Relaxed structures: P61 In2Se3(10-10) on Pnma Sr3SiO(100)

1 cell of In2Se3(10-10) on 2 of Sr3SiO(100), with [1-210] along [001]; the film is strained by +4.1% and −1.1% in the plane and −0.6% along its normal. The learned potential PET-MAD placed the film on the substrate, for up to three pairs of terminations. DFT then relaxed up to 6 Å on each side of the interface, with the rest of the substrate held and the rest of the film rigid, and the same atoms of each slab alone.

The strained slab of P61 In2Se3(10-10) alone (48 In and 72 Se atoms), relaxed in r2SCAN+rVV10:
120
Lattice="7.1204 0 0 0 20.1133 0 0 0 38.4" pbc="T T F"
Se 1.103 13.88 7.231
Se 1.77 6.248 7.645
Se 3.658 10.354 7.592
Se 3.621 17.466 7.65
Se 4.056 2.458 7.669
Se 0.754 0.239 7.798
In 3.137 12.709 8.189
In 1.497 16.142 8.237
In 3.238 0.135 8.425
In 2.069 3.843 8.379
Se 0.391 9.752 9.424
Se 4.849 13.972 9.626
In 0.472 6.943 9.732
Se 4.93 6.956 9.652
In 4.915 9.633 9.721
In 4.63 16.858 10.015
In 7.039 19.637 10.044
Se 0.112 3.721 10.054
Se 0.146 16.927 10.26
Se 4.538 19.62 10.617
Se 1.014 13.024 11.557
Se 3.904 3.549 11.782
In 1.429 10.097 11.784
In 3.842 6.229 11.906
In 3.565 13.454 11.854
Se 1.508 0.148 12.021
In 1.396 2.82 12.037
Se 3.992 10.588 11.957
Se 1.476 7.213 12.145
Se 3.16 16.338 12.088
Se 0.058 17.241 13.817
Se 4.65 0.483 14.008
Se 5.395 6.311 13.971
Se 7.037 10.258 13.973
In 0.1 12.908 13.983
In 4.822 16.259 14.061
In 0.091 0.088 14.225
In 5.045 3.442 14.18
Se 4.718 13.61 14.212
Se 0.466 2.956 14.427
Se 3.91 9.672 15.647
Se 1.277 6.905 15.863
Se 1.481 13.894 15.905
In 1.361 9.554 16.03
In 3.915 6.803 16.05
In 1.137 16.862 16.155
In 3.692 19.608 16.172
Se 3.578 3.835 16.293
Se 3.775 16.959 16.348
Se 1.142 19.724 16.555
Se 4.596 13.023 17.78
Se 0.336 3.546 17.993
In 4.957 10.15 17.979
In 0.018 13.505 18.021
Se 5.135 0.194 18.232
In 4.952 2.846 18.22
In 0.232 6.196 18.15
Se 0.399 10.544 18.191
Se 6.783 16.375 18.238
Se 5 7.187 18.385
Se 3.618 17.241 20.015
Se 1.089 0.483 20.207
Se 1.835 6.311 20.169
Se 3.477 10.258 20.172
In 3.66 12.908 20.182
In 1.262 16.259 20.26
In 3.651 0.088 20.423
In 1.485 3.442 20.379
Se 1.158 13.61 20.41
Se 4.026 2.956 20.626
Se 0.35 9.672 21.846
Se 4.837 6.905 22.062
Se 5.041 13.894 22.104
In 0.355 6.803 22.249
In 4.921 9.554 22.229
In 4.698 16.862 22.354
In 0.132 19.608 22.371
Se 0.017 3.835 22.492
Se 0.215 16.959 22.546
Se 4.702 19.724 22.753
Se 1.036 13.023 23.979
Se 3.896 3.546 24.192
In 1.397 10.15 24.177
In 3.578 13.505 24.219
In 3.792 6.196 24.349
Se 1.575 0.194 24.43
In 1.392 2.846 24.419
Se 3.959 10.544 24.39
Se 3.223 16.375 24.437
Se 1.44 7.187 24.584
Se 5.456 6.255 26.315
Se 0.008 17.279 26.253
Se 4.615 0.536 26.45
Se 7.106 10.22 26.382
In 0.094 12.89 26.361
In 4.766 16.294 26.508
In 0.054 0.037 26.62
In 5.042 3.389 26.555
Se 4.711 13.619 26.618
Se 0.472 2.949 26.84
Se 4.083 9.55 27.791
Se 1.356 6.853 28.125
In 1.574 9.55 28.343
Se 1.389 13.799 28.332
In 3.993 6.788 28.395
In 1.022 16.991 28.666
In 3.698 19.687 28.685
Se 3.758 3.909 28.783
Se 3.68 17.015 28.76
Se 1.102 19.795 28.974
In 5.374 10.192 29.986
In 6.556 13.902 30.024
In 5.472 2.637 30.211
In 0.023 6.07 30.163
Se 0.753 10.314 30.576
Se 5.029 7.4 30.748
Se 4.543 12.529 30.7
Se 4.943 0.286 30.825
Se 6.828 16.316 30.757
Se 0.411 3.798 31.155

The interface (48 In, 28 O, 72 Se, 28 Si and 84 Sr atoms), relaxed in r2SCAN+rVV10:
260
Lattice="7.1204 0 0 0 20.1133 0 0 0 64" pbc="T T F"
Sr 1.285 0.062 6.951
Sr 1.285 4.967 6.95
Sr 1.285 10.118 6.951
Sr 1.285 15.024 6.95
Sr 3.932 2.515 8.021
Sr 3.932 12.572 8.021
O 3.379 0.053 8.242
O 3.379 4.97 8.24
O 3.379 10.11 8.242
O 3.379 15.026 8.24
Sr 3.501 7.544 8.267
Sr 3.501 17.6 8.267
Si 0.223 7.542 8.383
Si 0.223 17.598 8.383
Si 0.118 2.514 8.497
Si 0.118 12.571 8.497
Sr 5.576 5.193 9.688
Sr 5.574 9.891 9.689
Sr 5.576 15.249 9.688
Sr 5.574 19.948 9.689
Sr 2.043 0.248 10.303
Sr 2.043 4.779 10.302
Sr 2.043 10.304 10.303
Sr 2.043 14.836 10.302
Si 3.635 7.543 11.655
Si 3.635 17.599 11.655
O 7.112 0.012 11.799
Sr 6.735 2.515 11.786
O 7.113 5.014 11.798
Sr 0.329 7.543 11.77
O 7.112 10.069 11.799
Sr 6.735 12.572 11.786
O 7.113 15.071 11.798
Sr 0.329 17.599 11.77
Si 3.574 2.515 11.959
Si 3.574 12.572 11.959
Sr 5.162 5.318 13.375
Sr 5.162 9.767 13.375
Sr 5.162 15.375 13.375
Sr 5.162 19.823 13.375
Sr 1.602 0.29 13.729
Sr 1.602 4.738 13.729
Sr 1.602 10.347 13.729
Sr 1.602 14.795 13.729
Si 7.096 7.543 15.212
Si 7.096 17.599 15.212
O 3.56 0 15.329
Sr 3.958 2.514 15.284
O 3.56 5.028 15.329
O 3.56 10.057 15.329
Sr 3.958 12.571 15.284
O 3.56 15.085 15.329
Si 0.025 2.514 15.446
Sr 3.163 7.543 15.373
Si 0.025 12.571 15.446
Sr 3.163 17.599 15.373
Sr 5.519 5.318 16.929
Sr 5.519 9.767 16.929
Sr 5.519 15.375 16.929
Sr 5.519 19.823 16.929
Sr 1.958 0.29 17.282
Sr 1.958 4.738 17.282
Sr 1.958 10.347 17.282
Sr 1.958 14.795 17.282
Sr 6.723 2.514 18.838
Si 3.585 7.543 18.765
Sr 6.723 12.571 18.838
Si 3.585 17.599 18.765
O 0 0 18.882
O 0 5.028 18.882
Sr 0.398 7.543 18.927
O 0 10.057 18.882
O 0 15.085 18.882
Sr 0.398 17.599 18.927
Si 3.535 2.514 18.999
Si 3.535 12.571 18.999
Sr 5.162 5.318 20.482
Sr 5.162 9.767 20.482
Sr 5.162 15.375 20.482
Sr 5.162 19.823 20.482
Sr 1.602 0.29 20.836
Sr 1.602 4.738 20.836
Sr 1.602 10.347 20.836
Sr 1.602 14.795 20.836
Si 7.096 7.543 22.319
Si 7.096 17.599 22.319
O 3.56 0 22.436
Sr 3.958 2.514 22.392
O 3.56 5.028 22.436
O 3.56 10.057 22.436
Sr 3.958 12.571 22.392
O 3.56 15.085 22.436
Sr 3.163 7.543 22.48
Sr 3.163 17.599 22.48
Si 0.025 2.514 22.553
Si 0.025 12.571 22.553
Sr 5.519 5.318 24.036
Sr 5.519 9.767 24.036
Sr 5.519 15.375 24.036
Sr 5.519 19.823 24.036
Sr 1.958 0.29 24.389
Sr 1.958 4.738 24.389
Sr 1.958 10.347 24.389
Sr 1.958 14.795 24.389
Si 3.554 7.423 25.72
Si 3.722 12.598 25.829
Si 3.583 17.721 25.826
O 7.115 0.036 25.899
Sr 6.745 2.571 25.901
Sr 0.366 17.645 25.933
Si 3.514 2.558 25.989
O 0.008 4.995 25.989
Sr 0.344 7.458 26.028
O 0.021 9.97 25.999
O 0.061 15.125 25.953
Sr 6.935 12.517 26.057
Sr 5.081 15.405 27.384
Sr 5.045 9.564 27.479
Sr 5.098 0.076 27.653
Sr 4.965 5.115 27.836
Sr 1.573 0.357 27.857
Sr 1.525 4.728 28.127
Sr 1.515 15.16 28.21
Sr 1.514 9.856 28.406
Sr 3.652 12.631 29.018
Si 6.818 17.63 29.061
O 3.391 0.11 29.288
Si 6.785 7.315 29.328
O 3.685 10.259 29.254
Si 6.97 12.596 29.261
O 3.707 15.231 29.289
Si 6.765 2.487 29.365
Sr 3.341 17.834 29.651
O 3.493 4.849 29.954
Sr 3.399 2.236 30.382
Sr 5.276 10.01 30.942
Sr 2.354 6.752 30.975
Sr 5.517 15.059 30.953
Sr 6.694 19.886 31.102
Se 0.805 16.944 31.196
Sr 5.75 4.886 31.289
In 0.997 12.474 31.547
Se 1.529 9.807 31.939
Se 3.634 12.918 32.02
Se 3.963 18.905 32.466
Se 4.765 2.806 33.601
Se 0.575 6.263 33.669
In 3.467 16.255 33.67
Se 0.09 13.63 33.785
In 6.604 16.919 33.945
Se 0.582 19.967 33.919
In 0.429 8.838 33.993
Se 5.027 9.667 34.018
In 5.03 12.367 34.118
In 5.155 0.26 34.16
Se 1.4 3.368 35.825
Se 1.613 16.65 35.945
Se 4.085 6.671 36.032
In 3.867 2.686 36.06
Se 3.349 12.516 36.054
In 1.663 19.26 36.141
In 1.48 6.183 36.178
In 3.662 9.592 36.31
Se 4.088 0.014 36.493
Se 1.137 9.098 36.452
Se 4.83 15.966 37.7
Se 0.343 13.198 37.916
Se 0.139 0.075 37.958
In 4.825 13.097 38.103
In 0.259 15.848 38.083
In 0.483 3.043 38.208
In 5.049 5.789 38.225
Se 5.163 10.128 38.346
Se 4.965 3.139 38.401
Se 0.478 5.905 38.608
Se 4.145 19.317 39.833
Se 1.284 9.84 40.046
In 3.783 16.444 40.031
In 1.602 19.798 40.074
In 1.388 12.49 40.203
Se 1.221 16.838 40.244
Se 1.958 2.555 40.291
Se 3.606 6.488 40.284
In 3.789 9.14 40.273
Se 3.741 13.481 40.438
Se 5.122 3.421 42.068
Se 6.905 12.605 42.222
Se 5.264 16.552 42.225
In 5.08 19.202 42.235
In 0.358 2.44 42.313
Se 0.531 6.777 42.26
In 0.135 9.736 42.432
In 5.089 6.382 42.476
Se 0.462 19.904 42.463
Se 4.715 9.25 42.679
Se 1.27 15.966 43.898
Se 3.903 13.198 44.115
Se 3.7 0.075 44.157
In 1.265 13.097 44.302
In 3.819 15.848 44.282
In 4.043 3.043 44.407
In 1.488 5.789 44.424
Se 1.603 10.128 44.545
Se 1.405 3.139 44.599
Se 4.038 5.905 44.806
Se 0.585 19.317 46.032
Se 4.844 9.84 46.245
In 0.223 16.444 46.23
In 5.163 19.798 46.272
In 4.948 12.49 46.402
Se 4.781 16.838 46.443
Se 5.518 2.555 46.49
Se 0.046 6.488 46.483
In 0.228 9.14 46.471
Se 0.18 13.481 46.637
Se 1.562 3.421 48.267
Se 3.345 12.605 48.421
Se 1.704 16.552 48.424
In 1.52 19.202 48.434
In 3.918 2.44 48.512
Se 4.091 6.777 48.458
In 3.695 9.736 48.631
In 1.529 6.382 48.675
Se 4.023 19.904 48.662
Se 1.155 9.25 48.877
Se 4.83 15.966 50.097
Se 0.343 13.198 50.313
Se 0.139 0.075 50.356
In 4.825 13.097 50.501
In 0.259 15.848 50.48
In 0.483 3.043 50.605
In 5.049 5.789 50.623
Se 5.163 10.128 50.743
Se 4.965 3.139 50.798
Se 0.478 5.905 51.005
Se 1.195 9.884 52.296
Se 4.089 19.426 52.26
In 1.518 19.357 52.395
In 3.961 16.534 52.502
Se 2.074 2.749 52.595
In 3.671 9.177 52.618
In 1.438 12.59 52.612
Se 3.641 6.52 52.709
Se 1.292 16.664 52.669
Se 3.845 13.383 52.861
Se 5.337 3.608 54.096
In 0.378 2.245 54.391
In 6.898 10.324 54.455
In 4.926 19.133 54.738
Se 0.414 19.817 54.72
In 5.294 6.389 54.778
Se 0.192 12.744 54.87
Se 4.894 16.585 54.863
Se 0.61 7.261 54.981
Se 4.657 9.223 55.041
In 1.856 5.469 56.127
In 4.038 2.756 56.155
Se 1.39 3.054 56.715
Se 4.312 0.376 56.879
Se 4.235 5.54 57.059

The strained slab of P61 In2Se3(10-10) alone (48 In and 72 Se atoms), relaxed in r2SCAN+rVV10:
120
Lattice="7.1204 0 0 0 20.1133 0 0 0 38.4" pbc="T T F"
Se 1.065 15.606 6.502
Se 0.962 10.484 6.662
Se 3.916 13.14 6.819
In 1.265 12.863 7.385
In 3.454 15.552 7.424
Se 0.636 19.32 8.477
Se 4.689 17.34 8.575
Se 5.123 2.758 8.71
Se 0.416 6.571 8.666
In 0.38 9.118 8.796
Se 4.879 9.786 8.818
In 7.112 16.438 8.794
In 5.559 0.343 9.113
In 4.922 12.331 9.151
Se 7.095 13.683 9.47
Se 1.437 3.376 10.681
Se 1.663 16.612 10.836
In 3.846 2.584 10.945
Se 4.002 6.638 10.871
Se 3.225 12.86 10.941
In 1.607 19.271 10.909
In 1.323 6.513 11.039
In 3.777 9.33 11.143
Se 4.087 19.992 11.238
Se 1.198 9.406 11.276
Se 4.819 16.008 12.539
Se 0.128 0.116 12.797
Se 0.332 13.24 12.755
In 4.814 13.139 12.943
In 0.247 15.889 12.922
In 0.471 3.084 13.047
In 5.037 5.83 13.065
Se 4.954 3.181 13.24
Se 5.151 10.17 13.185
Se 0.467 5.947 13.447
Se 4.133 19.358 14.672
Se 1.272 9.881 14.886
In 3.771 16.485 14.871
In 1.591 19.84 14.913
In 1.376 12.531 15.042
Se 1.946 2.597 15.131
Se 3.594 6.53 15.124
In 3.777 9.182 15.112
Se 1.209 16.879 15.084
Se 3.729 13.523 15.277
Se 5.111 3.463 16.908
Se 0.519 6.819 17.099
Se 6.894 12.647 17.062
Se 5.252 16.593 17.064
In 5.068 19.243 17.074
In 0.346 2.481 17.152
In 5.077 6.423 17.315
In 0.123 9.778 17.271
Se 0.451 19.946 17.303
Se 4.703 9.291 17.518
Se 1.259 16.008 18.738
Se 3.688 0.116 18.996
Se 3.892 13.24 18.954
In 1.254 13.139 19.141
In 3.808 15.889 19.121
In 4.031 3.084 19.246
In 1.477 5.83 19.263
Se 1.394 3.181 19.439
Se 1.591 10.17 19.384
Se 4.027 5.947 19.646
Se 0.573 19.358 20.871
Se 4.833 9.881 21.084
In 0.211 16.485 21.07
In 5.151 19.84 21.112
In 4.936 12.531 21.241
Se 5.506 2.597 21.329
Se 0.034 6.53 21.322
In 0.217 9.182 21.311
Se 4.77 16.879 21.282
Se 0.169 13.523 21.476
Se 1.551 3.463 23.106
Se 4.079 6.819 23.297
Se 3.333 12.647 23.26
Se 1.692 16.593 23.263
In 1.508 19.243 23.273
In 3.906 2.481 23.351
In 1.517 6.423 23.514
In 3.684 9.778 23.47
Se 4.011 19.946 23.501
Se 1.143 9.291 23.717
Se 4.819 16.008 24.936
Se 0.128 0.116 25.195
Se 0.332 13.24 25.153
In 4.814 13.139 25.34
In 0.247 15.889 25.32
In 0.471 3.084 25.445
In 5.037 5.83 25.462
Se 4.954 3.181 25.637
Se 5.151 10.17 25.583
Se 0.467 5.947 25.845
Se 1.183 9.926 27.136
Se 4.077 19.467 27.099
In 1.506 19.398 27.235
In 3.949 16.576 27.341
Se 2.062 2.79 27.434
Se 3.629 6.562 27.548
In 3.659 9.219 27.458
In 1.426 12.631 27.451
Se 1.28 16.706 27.508
Se 3.833 13.425 27.7
Se 5.325 3.65 28.935
In 0.367 2.287 29.23
In 6.886 10.366 29.294
In 5.283 6.43 29.618
In 4.914 19.174 29.577
Se 0.403 19.858 29.56
Se 0.18 12.786 29.709
Se 4.882 16.626 29.703
Se 0.599 7.303 29.82
Se 4.645 9.265 29.88
In 4.026 2.797 30.994
In 1.845 5.51 30.966
Se 1.379 3.096 31.554
Se 4.3 0.417 31.718
Se 4.224 5.582 31.898
